Crystal record: Sr2BiH (P4/mmm)

This crystal was modelled from Sr2AsH (P4/mmm; itself a randomly generated crystal) by replacing As by Bi.

How was it computed?
The geometry is from PBE (VASP, 520 eV cutoff) under symmetry constraints. Single-point runs followed with the hybrid HSE06 (VASP) and r2SCAN (GPAW). Values from the machine-learned potential PET-MAD-S 1.6 follow a separate relaxation.

Computing times, on virtual CPUs of a shared server
Method | k-points | One run
PBE (VASP) | 7×7×8 | not given
r2SCAN (GPAW) | 7×7×8 | 68 s on 6 CPUs
HSE06 (VASP) | 4×4×5 | not given
PET-MAD-S 1.6 | n/a | under 1 s on 1 CPU
One run is the wall time to compute the 4-atom cell from scratch, at fixed geometry with those k-points, plus any analysis of its bands, orbitals and charges, which differs between methods.

The HSE06 k-mesh misses a band edge, which was reached by a step of 0.14 eV along the PBE bands. Spin-orbit coupling is left out of the properties listed below, though the crystal holds Bi.

Where are the atoms?
The crystal is tetragonal (P4/mmm). Its primitive cell in POSCAR format:
Sr2BiH
1.0
5.3322 0 0
0 5.3322 0
0 0 4.4878
H Bi Sr
1 1 2
Direct
0 0 0
0.5 0.5 0.5
0 0.5 0
0.5 0 0

What is known of its stability?
At 0 K, PBE finds no imaginary vibration at the zone centre.

What does the calculation predict?
Band gap (eV): PBE gives 0.00, HSE06 gives 0.38, r2SCAN gives 0.16
Formation energy (eV/atom): PBE gives −0.709, PET-MAD-S 1.6 gives −0.895
Volume per atom (Å³): PBE gives 31.90, PET-MAD-S 1.6 gives 31.28
Bulk modulus (GPa): PBE gives 29, PET-MAD-S 1.6 gives 31
Shear modulus (GPa): PBE gives 21, PET-MAD-S 1.6 gives 25
Debye temperature from elasticity (K): PBE gives 213, PET-MAD-S 1.6 gives 230
Highest TO phonon at Γ (cm⁻¹): PBE gives 591, PET-MAD-S 1.6 gives 708

It has no band gap in PBE.